Relaxed structures: amorphous SiO2/HfO2 with an oxide layer of 75% Ta and 25% C

Each slab has the added oxide between SiO2 below and HfO2 above. Learned potentials melted, quenched and relaxed it. DFT then relaxed only its middle, for up to 12 steps.

A slab (C2Hf24O115Si24Ta6), relaxed in r2SCAN:
171
Lattice="10.5 0 0 0 10.5 0 0 0 30" pbc="T T F"
O 1.223 1.496 5.429
O 0.797 4.043 5.421
O 8.543 4.627 5.397
O 10.306 6.548 5.419
O 3.434 2.932 5.713
O 5.775 4.204 5.658
O 0.224 9.252 5.757
Si 10.056 5 5.902
Si 1.808 2.898 6.037
Si 1.114 0.074 6.21
Si 7.151 4.893 6.221
O 2.092 7.518 6.25
O 6.842 6.506 6.253
Si 0.482 7.724 6.302
O 2.669 10.062 6.263
Si 4.738 3.371 6.615
O 4.549 8.046 6.559
Si 3.081 8.616 6.897
Si 5.918 7.465 7.191
O 5.706 2.26 7.386
O 10.038 4.964 7.533
O 0.391 0.531 7.578
O 1.788 3.089 7.675
O 7.397 4.171 7.668
O 6.677 8.809 7.672
O 8.363 1.619 7.763
O 4.088 4.281 7.812
O 0.072 7.45 7.877
Si 7.131 2.637 8.153
Si 9.507 0.617 8.385
Si 2.647 4.184 8.547
O 1.87 5.605 8.537
O 5.611 6.534 8.483
O 2.691 8.867 8.463
O 8.942 9.605 8.49
Si 0.286 5.98 8.557
Si 7.537 9.067 9.018
O 2.56 0.716 9.74
O 7.008 10.462 9.709
O 9.876 1.269 9.775
O 7.173 2.888 9.776
Si 3.071 9.672 9.825
O 2.854 3.438 9.988
O 10.232 5.862 10.049
O 7.21 7.796 10.045
Si 5.922 6.708 10.052
O 4.674 9.74 10.123
O 4.899 1.766 10.25
Si 3.306 1.966 10.505
Si 5.717 0.395 10.57
O 6.117 5.218 10.625
O 4.66 7.221 10.913
Si 7.02 3.946 11.017
O 0.071 3.419 11.127
O 2.574 8.858 11.134
Si 10.012 1.888 11.217
Si 9.951 4.904 11.33
O 8.382 4.68 11.465
O 0.574 0.944 11.948
Si 3.462 7.695 11.879
O 8.632 1.777 12.006
O 6.272 0.495 12.103
O 3.058 1.756 12.094
O 2.391 6.506 12.145
O 6.499 3.117 12.332
O 8.768 9.075 12.387
O 10.472 5.687 12.643
Si 7.205 1.694 12.748
C 7.802 8.621 12.858
Si 1.741 1.36 12.961
Si 1.265 6.396 13.305
O 4.087 8.096 13.309
O 6.881 8.095 13.342
O 1.261 2.737 13.703
O 1.862 0.117 13.964
O 0.926 7.857 13.963
O 7.508 1.352 14.296
O 1.874 5.405 14.45
O 5.42 6.232 14.785
O 4.869 10.123 14.775
Ta 5.075 8.284 14.962
Ta 1.857 3.673 15.221
Ta 0.943 9.368 15.171
O 9.825 10.244 15.343
O 3.207 2.316 15.4
O 8.702 6.208 15.849
Hf 7.999 0.635 16.083
Hf 4.269 0.861 16.198
O 0.296 3.428 16.163
O 6.519 8.668 16.246
O 3.892 7.662 16.316
O 2.57 9.97 16.29
O 6.028 3.901 16.418
Ta 4.899 5.473 16.352
O 3.205 4.574 16.579
O 6.205 1.196 16.721
O 0.551 8.258 16.699
C 9.038 6.35 16.976
O 8.617 1.923 17.465
O 9.951 5.712 17.683
O 5.876 6.365 17.704
O 8.436 7.253 17.85
O 4.699 9.936 17.949
Hf 2.878 8.805 17.97
O 4.23 1.984 18.065
O 1.515 2.144 18.139
Hf 10.093 3.393 18.06
O 8.298 9.802 18.05
Ta 6.473 3.399 18.226
O 8.112 4.286 18.228
Hf 6.336 8.479 18.215
O 1.125 10.002 18.341
O 1.386 4.478 18.419
Hf 10.17 8.573 18.511
O 4.76 4.33 18.582
Ta 2.959 3.379 18.728
O 1.621 7.544 18.913
O 4.336 7.753 19.073
O 6.564 1.923 19.483
Hf 4.72 0.656 19.629
Hf 8.311 0.685 19.561
Hf 8.338 5.908 19.638
Hf 1.219 0.867 19.713
O 9.923 1.968 19.659
Hf 5.029 6.064 19.737
Hf 1.047 5.895 19.756
O 6.766 7.202 19.894
O 9.888 7.193 20.015
O 6.462 9.927 20.003
O 3.023 10.038 19.998
O 6.609 4.585 20.089
O 9.945 4.579 20.139
O 9.929 9.933 20.148
O 2.988 2.199 20.212
O 3.019 4.968 20.155
O 1.252 0.56 21.788
O 4.758 0.557 21.783
O 8.263 0.557 21.784
O 1.261 5.812 21.797
O 4.768 5.812 21.789
O 8.262 5.81 21.792
O 1.259 3.286 21.986
O 4.762 3.284 21.974
O 8.261 3.282 21.983
O 1.257 8.532 21.989
O 4.758 8.532 21.982
O 8.261 8.529 21.985
Hf 3.012 4.402 22.273
Hf 6.512 4.401 22.271
Hf 10.009 4.402 22.279
Hf 3.008 9.649 22.272
Hf 6.51 9.646 22.266
Hf 10.008 9.649 22.273
Hf 1.258 1.814 23.373
Hf 4.76 1.814 23.365
Hf 8.259 1.809 23.37
Hf 1.259 7.065 23.383
Hf 4.761 7.063 23.376
Hf 8.259 7.062 23.379
O 3.008 0.522 23.74
O 6.511 0.518 23.735
O 10.005 0.519 23.746
O 3.018 5.771 23.747
O 6.511 5.768 23.749
O 3.013 2.962 23.795
O 6.507 2.96 23.796
O 10.007 2.961 23.803
O 10.009 5.769 23.755
O 3.009 8.213 23.803
O 6.509 8.211 23.799
O 10.007 8.213 23.807

A slab (C2Hf24O115Si24Ta6), relaxed in r2SCAN:
171
Lattice="10.5 0 0 0 10.5 0 0 0 30" pbc="T T F"
O 5.078 5.465 5.326
O 4.267 8.167 5.272
O 4.216 2.88 5.401
O 3.462 0.288 5.515
O 9.48 2.924 5.712
O 1.594 2.156 5.795
O 6.843 3.628 5.765
O 1.657 8.867 5.911
Si 5.261 3.991 6.026
Si 5.203 6.975 5.951
Si 3.259 9.254 6.023
O 10.28 0.239 6.148
Si 3.172 1.799 6.072
O 6.788 7.422 6.054
O 8.656 5.58 6.235
Si 0.085 1.847 6.344
Si 8.335 3.964 6.339
O 9.494 8.159 6.284
Si 0.212 9.227 6.635
Si 8.275 7.118 6.716
O 4.516 6.729 7.391
O 4.916 3.97 7.638
O 3.715 9.208 7.593
O 3.427 1.845 7.683
O 0.013 2.103 7.945
O 8.313 3.641 7.92
O 8.092 7.309 8.336
O 0.502 9.185 8.253
Si 3.869 7.798 8.391
Si 4.4 2.756 8.611
Si 9.313 2.744 8.813
O 2.362 7.375 8.819
O 5.733 1.923 9.006
O 8.376 1.543 9.401
Si 1.025 8.183 9.388
O 4.907 8.105 9.616
O 6.649 10.118 9.649
Si 6.866 1.196 9.836
Si 8.547 7.123 9.879
O 10.184 7.393 9.919
O 9.886 3.534 10.094
O 4.063 3.093 10.194
O 8.401 5.626 10.458
Si 6.073 8.859 10.476
O 1.568 9.054 10.617
O 7.437 7.978 10.724
Si 9.215 4.467 11.235
O 6.426 1.768 11.287
Si 4.986 2.57 11.494
O 4.953 6.523 11.792
O 5.418 9.451 11.864
O 10.405 5.066 12.145
O 8.186 3.689 12.219
Si 1.733 8.741 12.182
O 4.168 1.39 12.28
O 5.516 3.842 12.375
O 2.716 4.266 12.383
O 2.045 7.172 12.44
O 1.206 1.76 12.731
O 2.918 9.657 12.704
Si 4.372 10.339 12.747
C 4.668 6.452 12.918
O 0.37 9.136 12.937
Ta 1.56 5.403 12.98
Si 6.92 4.154 13.13
O 7.187 5.728 13.48
C 1.819 1.894 13.69
O 8.903 7.601 13.778
O 4.366 6.39 14.047
Si 9.978 8.727 14.199
O 4.696 10.323 14.328
Si 8.24 6.341 14.548
O 6.823 3.525 14.598
O 2.461 2.026 14.671
O 9.187 10.021 14.698
O 1.48 5.073 14.83
O 9.385 5.324 15.042
O 10.407 1.848 15.312
O 0.4 8.058 15.383
O 7.102 1.202 15.563
Si 4.532 9.609 15.76
O 7.5 6.862 15.922
O 3.383 8.457 15.902
Ta 8.959 0.9 15.982
Si 6.882 2.761 15.997
O 6.033 8.993 15.99
Ta 0.331 5.37 16.374
O 1.554 10.336 16.379
Hf 1.399 1.802 16.795
O 8.311 2.92 16.773
Ta 1.639 8.496 16.807
O 4.308 0.072 17.018
O 5.672 3.175 16.959
O 1.702 6.52 17.111
Ta 7.245 8.252 17.139
O 8.411 9.787 17.183
O 3.003 2.996 17.28
O 0.319 3.713 17.278
O 9.628 6.419 17.439
O 10.022 1.142 17.675
Ta 4.424 3.48 18.372
O 5.846 7.96 18.442
O 0.503 8.827 18.421
O 5.413 5.22 18.575
O 2.113 1.018 18.705
Hf 9.087 3.084 18.731
O 3.016 8.455 18.718
O 7.732 1.399 18.935
O 7.964 4.829 18.931
Hf 3.869 10.426 18.931
O 4.815 1.678 19.038
O 3.053 4.939 19.059
O 8.265 8.284 19.061
Hf 4.151 6.693 19.186
Hf 9.26 10.335 19.2
Hf 9.299 6.341 19.368
O 10.361 4.523 19.678
O 10.056 1.822 19.989
O 5.465 10.05 20.205
Hf 1.481 8.51 20.287
Hf 6.445 1.55 20.42
O 5.301 3.423 20.391
Hf 6.592 4.928 20.421
Hf 6.706 8.438 20.444
Hf 1.346 1.327 20.529
Hf 1.606 5.001 20.461
O 0.374 6.835 20.468
O 0.173 10.006 20.637
O 5.436 6.761 20.688
O 2.81 6.776 20.841
O 2.3 3.127 20.904
O 7.81 3.17 20.898
O 7.962 6.621 20.939
O 2.752 10.187 20.858
O 7.929 10.171 20.879
O 1.506 1.431 22.563
O 6.756 1.428 22.563
O 1.506 4.929 22.564
O 6.753 4.931 22.564
O 1.506 8.43 22.562
O 6.756 8.426 22.562
O 4.033 1.431 22.764
O 9.286 1.427 22.762
O 4.034 4.933 22.763
O 9.284 4.925 22.764
O 4.035 8.431 22.761
O 9.284 8.428 22.76
Hf 2.923 3.181 23.047
Hf 8.173 3.176 23.049
Hf 2.922 6.682 23.048
Hf 8.173 6.677 23.047
Hf 2.923 10.18 23.047
Hf 8.174 10.179 23.047
Hf 5.508 1.429 24.15
Hf 0.258 8.426 24.149
Hf 5.511 8.429 24.149
Hf 0.262 1.426 24.15
Hf 0.259 4.925 24.15
Hf 5.508 4.93 24.151
O 1.557 3.178 24.52
O 6.804 3.178 24.519
O 1.557 6.68 24.521
O 6.808 6.681 24.522
O 1.557 10.178 24.52
O 6.806 10.181 24.519
O 4.363 3.182 24.576
O 9.616 3.175 24.575
O 4.366 6.683 24.574
O 9.617 6.677 24.572
O 4.365 10.179 24.574
O 9.616 10.176 24.574

A slab (C2Hf24O115Si24Ta6), relaxed in r2SCAN:
171
Lattice="10.5 0 0 0 10.5 0 0 0 30" pbc="T T F"
O 6.141 0.869 5.262
O 5.346 5.989 5.441
O 4.824 8.987 5.383
O 8.602 1.873 5.549
O 6.362 3.542 5.489
O 3.577 0.885 5.883
Si 7.016 2.098 5.889
Si 4.957 0.007 5.99
O 0.947 1.643 6.023
O 10.083 3.88 6.012
O 1.465 5.712 6.117
O 9.335 6.486 6.073
Si 5.143 7.518 6.05
Si 9.977 2.309 6.358
Si 5.979 4.816 6.419
O 6.708 7.78 6.531
Si 10.425 5.354 6.569
Si 2.174 0.802 6.703
O 1.809 9.721 6.675
Si 7.979 6.825 6.949
O 3.753 7.246 6.914
O 7.331 5.355 7.138
Si 2.366 6.455 7.268
O 6.782 2.084 7.502
O 5.356 10.391 7.588
O 5.014 4.557 7.699
O 1.222 7.476 7.813
O 9.706 1.882 7.905
Si 1.21 9.049 8.023
O 10.347 5.186 8.184
O 2.41 1.189 8.299
O 8.545 7.534 8.268
O 10.334 9.829 8.298
Si 6.513 0.741 8.359
O 2.702 5.34 8.395
O 7.905 10.429 8.378
Si 9.359 0.531 8.739
Si 4.13 4.897 9.016
O 2.249 9.346 9.268
Si 9.737 5.185 9.646
O 8.104 5.425 9.603
Si 2.429 0.398 9.733
O 6.092 1.341 9.796
Si 8.461 7.035 9.752
O 4.296 3.446 9.906
O 4.493 5.997 10.207
O 10.008 6.75 10.195
O 9.308 0.995 10.278
O 3.73 0.875 10.524
Si 4.854 2.038 10.593
O 1.254 0.671 10.787
O 7.585 7.88 10.758
O 10.057 4.198 10.87
Si 10.323 0.71 11.506
Si 4.424 6.364 11.809
O 5.329 2.055 12.191
O 8.311 5.743 12.246
O 3.038 7.147 12.195
Si 7.46 7.139 12.217
O 9.783 9.857 12.173
Si 9.819 5.081 12.264
O 0.665 5.952 12.316
O 5.832 7.05 12.318
O 10.439 1.81 12.668
O 4.509 4.952 12.701
Si 1.635 6.953 13.086
O 8.298 8.008 13.259
O 0.665 8.219 13.481
Si 9.657 8.901 13.47
O 8.057 2.31 13.553
O 9.859 4.183 13.573
Si 9.629 2.616 13.799
C 5.27 4.965 13.808
Ta 6.226 2.043 13.897
O 6.189 4.107 13.88
O 2.627 0.589 14.085
O 2.113 6.283 14.463
O 6.718 0.347 14.624
O 5.065 5.841 14.67
O 9.217 9.617 14.831
C 2.466 0.705 15.219
O 10.199 2.349 15.28
O 5.144 2.319 15.431
O 10.398 6.688 16.014
Ta 7.671 9.892 16.036
O 6.452 8.501 16.081
O 7.558 6.205 16.339
Ta 1.87 6.773 16.277
O 3.659 7.424 16.29
O 2.303 0.827 16.371
O 7.706 2.859 16.433
Hf 5.473 6.762 16.551
O 9.231 0.504 16.873
Ta 9.46 2.487 17.047
O 1.462 8.546 16.977
Hf 5.921 2.756 17.245
O 2.093 5.232 17.302
Ta 9.044 6.542 17.296
O 5.504 4.723 17.353
O 6.673 0.438 17.505
O 9.59 4.509 17.54
O 8.768 8.571 17.492
O 0.617 2.574 18.112
Hf 2.287 9.756 18.2
O 4.223 10.004 18.15
O 5.002 6.959 18.602
O 4.749 1.926 18.736
Hf 0.854 4.508 18.729
O 8.717 1.726 18.826
O 0.267 6.482 18.818
Hf 9.207 10.203 18.811
O 0.74 0.222 19.048
O 7.87 6.44 19.027
O 7.035 3.533 19.219
Ta 5.676 0.058 19.271
Hf 6.11 5.296 19.27
O 2.4 8.508 19.722
O 7.396 9.579 19.673
O 2.197 3.459 19.936
O 9.762 8.795 20.201
Hf 0.84 1.896 20.301
O 10.004 3.631 20.321
O 4.698 4.47 20.33
Hf 4.156 7.5 20.425
Hf 4.049 2.655 20.512
Hf 8.292 2.695 20.523
Hf 0.747 7.439 20.509
O 4.991 9.267 20.467
Hf 7.986 7.724 20.56
O 5.929 1.301 20.841
O 9.525 1.07 21.019
O 2.597 1.153 20.977
O 2.483 6.381 21.007
O 6.112 6.633 20.966
O 9.5 6.462 21.109
O 0.781 2.361 22.64
O 4.274 2.363 22.638
O 7.782 2.36 22.637
O 0.779 7.61 22.635
O 4.274 7.612 22.635
O 7.782 7.61 22.632
O 0.785 5.082 22.831
O 4.282 5.086 22.83
O 7.784 5.084 22.825
O 0.784 10.334 22.83
O 4.282 10.337 22.829
O 7.784 10.335 22.831
Hf 2.532 0.955 23.122
Hf 6.034 0.952 23.121
Hf 9.534 0.952 23.122
Hf 2.532 6.203 23.121
Hf 6.035 6.202 23.116
Hf 9.535 6.201 23.118
Hf 0.784 3.617 24.224
Hf 4.282 3.62 24.221
Hf 7.785 3.618 24.218
Hf 0.783 8.865 24.22
Hf 4.282 8.869 24.219
Hf 7.783 8.864 24.218
O 2.532 2.327 24.594
O 6.032 2.328 24.589
O 9.534 2.325 24.593
O 6.036 4.768 24.645
O 9.532 4.767 24.647
O 2.53 7.576 24.59
O 6.033 7.576 24.584
O 9.532 7.573 24.587
O 2.534 10.018 24.649
O 6.033 10.016 24.648
O 9.534 10.015 24.649
O 2.535 4.769 24.651

A slab (C2Hf24O115Si24Ta6), relaxed in r2SCAN:
171
Lattice="10.5 0 0 0 10.5 0 0 0 30" pbc="T T F"
O 1.266 4.502 5.387
O 0.423 7.21 5.495
O 9.204 5.132 5.564
O 2.024 1.841 5.712
O 6.231 4.824 5.752
O 7.524 7.031 5.82
O 1.295 9.807 5.78
O 9.134 9.117 5.935
O 6.347 9.361 5.902
Si 0.225 5.643 5.951
O 3.734 3.728 6.096
Si 2.143 3.384 6.216
Si 7.704 5.474 6.158
Si 0.193 8.676 6.22
O 3.873 10.435 6.304
Si 2.305 0.413 6.446
Si 7.675 8.526 6.382
Si 4.957 4.532 6.78
Si 5.14 9.681 6.977
O 4.251 5.845 7.419
O 0.579 5.734 7.545
O 7.866 5.01 7.707
O 4.654 8.32 7.716
O 1.551 3.405 7.758
O 0.396 8.59 7.812
O 2.048 0.667 8.029
O 5.615 3.677 7.997
O 7.579 8.41 8.007
O 5.914 10.472 8.179
O 7.849 2.363 8.446
Si 7.139 3.821 8.526
Si 4.088 7.032 8.506
Si 1.022 4.642 8.669
O 2.556 7.418 8.856
Si 7.001 9.549 9.002
O 10.352 1.262 9.116
Si 1.189 8.236 9.16
Si 8.782 1.483 9.449
O 8.166 0.013 9.545
Si 1.314 0.664 9.466
O 10.319 4.151 9.704
O 2.117 5.114 9.755
O 4.881 6.782 9.883
O 6.963 4.376 10
O 1.32 9.622 9.965
O 0.52 7.177 10.216
O 6.401 8.841 10.3
O 2.032 1.468 10.694
O 8.738 2.356 10.788
Si 1.605 6.168 10.912
Si 5.74 7.567 11.025
Si 9.673 3.646 11.117
Si 7.152 4.943 11.473
O 6.826 6.512 11.573
O 2.85 6.787 11.732
O 8.721 4.755 11.818
O 3.853 10.446 11.85
Si 3 1.308 12.002
O 3.975 2.601 12.073
O 0.978 5.395 12.218
O 5.025 8.165 12.346
O 0.03 3.014 12.363
O 6.202 4.082 12.431
Si 4.824 9.672 12.904
Si 4.9 3.442 13.119
O 10.106 9.159 13.077
O 6.213 10.447 13.1
O 8.362 1.646 13.4
Ta 2.453 5.829 13.434
O 2.283 1.17 13.488
Si 9.637 2.568 13.623
O 3.963 4.712 13.569
C 9.378 9.426 13.931
O 5.432 2.492 14.314
O 2.482 7.423 14.434
O 4.092 9.656 14.369
Hf 6.826 1.119 14.565
O 0.078 1.739 14.695
O 9.179 3.686 14.755
O 8.648 9.681 14.807
O 1.541 5.015 14.885
O 6.305 5.31 15.186
Ta 1.962 1.122 15.358
O 2.565 2.883 15.721
O 1.56 9.71 15.75
C 6.884 6.008 15.89
Si 4.555 9.911 15.925
O 6.095 10.299 15.922
Ta 2.147 7.98 16.219
Ta 9.636 2.696 16.339
O 3.641 0.71 16.452
O 7.899 1.818 16.457
O 7.484 6.731 16.59
Ta 2.053 4.485 16.655
O 3.306 6.044 16.722
O 0.592 7.046 16.678
O 4.006 8.604 16.74
O 0.561 1.442 16.886
O 0.21 4.173 16.947
O 2.468 3.004 18.246
O 5.626 2.718 18.38
O 9.21 2.745 18.365
O 2.174 7.957 18.37
O 1.866 5.402 18.535
O 5.827 5.504 18.521
O 5.854 7.924 18.537
O 8.938 7.949 18.535
O 5.646 0.237 18.551
O 9.164 0.257 18.623
Hf 7.355 1.505 18.63
O 8.982 5.517 18.609
Hf 4.068 6.807 18.599
O 2.148 0.333 18.726
Hf 0.263 6.772 18.706
Hf 3.949 1.498 18.751
Hf 0.381 1.379 18.922
Ta 7.406 6.79 19.024
Hf 5.648 4.045 19.959
Hf 2.202 4.103 20.029
Hf 9.201 4.095 20.022
Hf 2.186 9.302 20.028
Hf 5.654 9.386 20.044
O 7.438 2.95 20.122
O 0.395 8.215 20.134
O 3.927 8.199 20.136
Hf 9.12 9.354 20.058
O 0.476 2.94 20.198
O 3.924 2.902 20.29
O 3.903 5.488 20.29
O 7.381 0.207 20.439
O 7.39 8.112 20.45
O 3.954 0.214 20.483
O 0.332 5.48 20.485
O 7.383 5.491 20.515
O 0.364 0.157 20.553
O 2.15 4.318 22.151
O 5.654 4.31 22.154
O 9.15 4.313 22.151
O 2.145 9.564 22.151
O 5.652 9.561 22.156
O 9.142 9.564 22.154
O 2.149 6.841 22.337
O 5.648 6.835 22.344
O 9.146 6.838 22.341
O 2.151 1.588 22.352
O 5.651 1.585 22.359
O 9.149 1.589 22.355
Hf 0.398 0.474 22.64
Hf 3.898 0.474 22.646
Hf 7.399 0.471 22.648
Hf 0.397 5.723 22.629
Hf 3.896 5.721 22.634
Hf 7.398 5.719 22.634
Hf 2.151 3.06 23.737
Hf 5.652 3.056 23.741
Hf 9.152 3.059 23.739
Hf 2.147 8.305 23.73
Hf 5.649 8.302 23.735
Hf 9.147 8.303 23.733
O 0.4 4.349 24.102
O 3.898 4.348 24.106
O 7.402 4.347 24.109
O 0.394 9.593 24.105
O 3.893 9.592 24.109
O 7.396 9.591 24.114
O 0.402 1.908 24.168
O 3.9 1.908 24.173
O 7.402 1.906 24.175
O 0.398 7.153 24.156
O 3.895 7.152 24.16
O 7.397 7.15 24.161

A slab (C2Hf24O115Si24Ta6), relaxed in r2SCAN:
171
Lattice="10.5 0 0 0 10.5 0 0 0 30" pbc="T T F"
O 4.432 2.27 5.261
O 1.666 3.479 5.378
O 6.175 0.134 5.547
O 9.395 3.806 5.606
O 7.003 2.709 5.679
O 8.606 9.774 5.93
Si 5.783 1.675 5.988
Si 3.135 2.977 5.994
O 7.207 5.324 6.221
O 6.801 7.912 6.203
Si 0.353 3.848 6.33
Si 7.929 3.869 6.332
O 0.163 8.031 6.253
Si 7.053 9.508 6.373
O 0.58 0.2 6.487
O 3.737 4.37 6.559
O 2.503 6.864 6.706
Si 10.016 9.482 6.67
O 0.433 5.36 6.946
O 2.725 1.775 7
Si 6.63 6.561 7.108
Si 0.928 6.899 7.159
Si 3.577 5.791 7.305
O 5.041 6.431 7.397
Si 1.262 1.297 7.49
O 0.365 2.667 7.476
O 5.627 1.62 7.623
O 8.175 3.65 7.919
O 6.676 9.743 7.946
O 9.646 9.429 8.238
O 7.392 6.573 8.553
Si 6.426 0.661 8.681
O 2.892 5.455 8.737
O 0.65 7.372 8.714
O 1.536 0.612 8.918
O 7.923 1.244 8.943
Si 8.286 2.824 9.314
Si 10.152 8.433 9.424
O 2.846 8.977 9.774
Si 7.531 7.17 10.046
O 5.636 0.336 10.07
O 9.72 3.067 10.098
Si 2.374 5.263 10.227
O 9.098 7.528 10.244
Si 1.78 10.156 10.183
O 7.163 3.433 10.341
O 6.826 8.568 10.327
O 0.731 5.261 10.416
O 0.362 9.422 10.478
O 2.803 3.826 10.885
O 3.219 6.472 10.928
O 6.91 6.046 11.017
Si 3.27 8.069 11.062
Si 5.934 9.623 11.14
Si 10.246 4.188 11.201
O 2.337 0.411 11.504
Si 7.244 4.548 11.533
O 4.651 8.712 11.592
O 8.851 4.656 11.922
O 2.081 8.331 12.132
O 0.735 3.742 12.436
Si 2.379 3.596 12.457
O 6.691 10.197 12.453
O 6.14 4.166 12.663
Si 2.793 0.646 13.056
O 8.18 7.676 13.085
C 9.057 8.422 13.132
O 2.555 2.21 13.236
O 3.416 4.612 13.198
O 9.963 9.151 13.21
O 4.336 0.356 13.416
Si 4.936 4.364 13.788
O 0.533 6.718 13.907
Ta 1.842 8.26 13.991
O 1.948 10.225 14.142
O 8.938 2.378 14.303
O 3.425 7.503 14.326
Ta 6.008 10.454 14.297
O 5.368 5.69 14.616
C 9.95 2.513 14.848
O 4.836 3.157 14.808
O 7.83 9.883 14.957
O 5.411 8.934 15.17
O 0.457 2.634 15.418
O 6.069 1.146 15.669
Ta 0.124 6.494 15.681
Ta 4.95 7.196 15.694
O 9.199 5.22 15.842
O 1.215 8.251 15.877
O 1.474 5.327 16.243
O 9.251 7.761 16.258
O 10.194 0.061 16.458
O 3.201 1.026 16.509
Ta 8.717 9.493 16.523
Hf 4.683 2.38 16.645
O 6.528 6.843 16.776
Hf 1.681 10.401 16.899
O 3.719 7.348 16.987
Hf 7.691 5.191 17.119
O 6.475 3.597 17.308
O 3.567 3.991 17.259
Si 2.208 4.739 17.568
O 7.985 9.318 18.25
O 1.15 3.811 18.425
O 2.09 9.236 18.406
O 1.106 1.123 18.532
O 5.347 1.46 18.563
O 8.819 3.825 18.61
O 2.187 6.022 18.61
O 8.256 6.351 18.639
O 8.759 1.337 18.826
O 5.108 9.014 18.799
Hf 7.017 2.48 19.018
O 5.139 6.436 19.041
Hf 3.464 7.757 19.063
Ta 10.342 2.508 19.191
Hf 6.736 7.779 19.164
Hf 5.005 0.054 20.235
O 6.703 4.027 20.211
O 3.314 3.995 20.337
Hf 8.724 5.281 20.33
O 10.357 9.379 20.266
Hf 8.643 10.29 20.311
Hf 1.661 10.353 20.256
Hf 4.939 5.046 20.437
Hf 1.627 5.079 20.389
O 10.39 3.842 20.599
O 3.328 9.176 20.563
O 6.952 9.206 20.575
O 3.35 1.155 20.726
O 6.858 1.278 20.722
O 10.374 6.364 20.724
O 10.426 1.366 20.766
O 3.271 6.53 20.816
O 7.027 6.54 20.825
O 1.623 0.115 22.424
O 5.124 0.119 22.424
O 8.63 0.115 22.425
O 1.621 5.365 22.425
O 5.12 5.368 22.423
O 8.63 5.366 22.425
O 1.622 2.643 22.62
O 5.119 2.646 22.617
O 8.62 2.643 22.622
O 1.619 7.893 22.624
O 5.118 7.895 22.621
O 8.616 7.892 22.623
Hf 3.37 1.532 22.908
Hf 6.869 1.533 22.909
Hf 10.371 1.53 22.908
Hf 3.368 6.783 22.91
Hf 6.867 6.782 22.911
Hf 10.368 6.78 22.911
Hf 1.622 4.117 24.009
Hf 5.119 4.118 24.008
Hf 8.623 4.117 24.009
Hf 1.62 9.368 24.01
Hf 5.119 9.368 24.009
Hf 8.62 9.366 24.01
O 3.369 0.163 24.38
O 6.871 0.162 24.379
O 10.371 0.16 24.382
O 3.372 2.971 24.434
O 6.868 2.972 24.433
O 10.371 2.971 24.432
O 3.369 5.413 24.382
O 6.871 5.411 24.38
O 10.372 5.411 24.384
O 3.37 8.222 24.435
O 6.865 8.221 24.437
O 10.367 8.22 24.434
